Relaxed structures from a DFT study of the gas-phase ligand exchange Al(CH3)2Cl + Al(C2H5)3 → Al(C2H5)(CH3)2 + Al(C2H5)2Cl

They can include metastable forms and fragments. Learned potentials proposed many of the starting structures.

The products' complex (2 Al, 8 C, 1 Cl and 21 H atoms, singlet), relaxed in ωB97X-D3(BJ):
32
pbc="F F F"
Al -0.953 -0.022 -1.233
C 1.053 0.002 -0.55
H 1.72 -0.378 0.247
H 1.587 0.814 -1.064
H 1.06 -0.867 -1.236
C -0.852 0.826 -2.983
H -1.857 0.98 -3.411
H -0.284 0.213 -3.704
H -0.364 1.813 -2.931
Cl -1.865 1.475 0.245
Al 0.141 0.832 1.173
C -1.759 -1.763 -0.864
H -1.823 -1.929 0.225
H -2.807 -1.736 -1.216
C -1.019 -2.933 -1.533
H -0.935 -2.795 -2.625
H -1.518 -3.903 -1.37
H 0.009 -3.041 -1.145
C 1.165 2.461 1.51
H 2.198 2.177 1.787
H 0.748 2.931 2.421
C 1.189 3.485 0.366
H 0.171 3.807 0.093
H 1.762 4.393 0.62
H 1.644 3.068 -0.549
C -0.232 -0.57 2.491
H -0.096 -0.136 3.499
H -1.301 -0.842 2.435
C 0.629 -1.836 2.355
H 0.408 -2.585 3.134
H 0.471 -2.33 1.382
H 1.708 -1.611 2.43

An intermediate (2 Al, 8 C, 1 Cl and 21 H atoms, singlet), relaxed in ωB97X-D3(BJ):
32
pbc="F F F"
Al 0.787 0.513 -1.688
C 2.7 0.551 -2.05
H 3.291 0.401 -1.13
H 3.004 1.524 -2.472
H 3.008 -0.224 -2.773
C -0.635 0.629 -3.015
H -1.638 0.605 -2.559
H -0.582 -0.2 -3.743
H -0.562 1.567 -3.59
Cl 0.414 2.094 -0.081
Al -0.37 0.11 0.795
C -2.316 0.261 0.639
H -2.631 0.202 -0.417
H -2.785 -0.608 1.136
C -2.847 1.559 1.269
H -3.947 1.629 1.233
H -2.448 2.449 0.757
H -2.555 1.645 2.33
C 0.575 -0.196 2.48
H 0.415 -1.244 2.796
H 0.079 0.413 3.259
C 2.077 0.121 2.456
H 2.262 1.178 2.205
H 2.569 -0.075 3.424
H 2.613 -0.478 1.7
C 0.518 -1.284 -0.548
H 0.852 -1.521 -1.579
H 1.412 -1.521 0.051
C -0.598 -2.32 -0.277
H -0.245 -3.343 -0.478
H -0.938 -2.313 0.772
H -1.481 -2.127 -0.903

The reactants' complex (2 Al, 8 C, 1 Cl and 21 H atoms, singlet), relaxed in ωB97X-D3(BJ):
32
pbc="F F F"
Al -1.483 -1.298 0.291
C 0.365 -1.142 1.244
H -0.14 -1.661 2.08
H 0.991 -0.412 1.789
H 1.046 -1.862 0.766
C -1.676 -3.123 -0.34
H -1.81 -3.804 0.519
H -0.801 -3.477 -0.91
H -2.565 -3.241 -0.982
Cl -2.943 -0.54 1.649
Al 0.179 0.591 -0.009
C -0.375 2.138 1.056
H -0.008 3.049 0.544
H -1.476 2.218 1.053
C 0.127 2.125 2.508
H -0.137 3.043 3.058
H 1.226 2.025 2.566
H -0.306 1.281 3.07
C -1.426 0.035 -1.334
H -1.355 1.138 -1.438
H -2.527 -0.049 -1.225
C -0.982 -0.632 -2.647
H -1.169 -1.715 -2.631
H -1.52 -0.218 -3.515
H 0.093 -0.492 -2.827
C 1.847 0.573 -1.033
H 2.068 -0.433 -1.431
H 1.744 1.227 -1.919
C 3.02 1.065 -0.167
H 3.975 1.099 -0.719
H 2.837 2.08 0.224
H 3.183 0.413 0.709
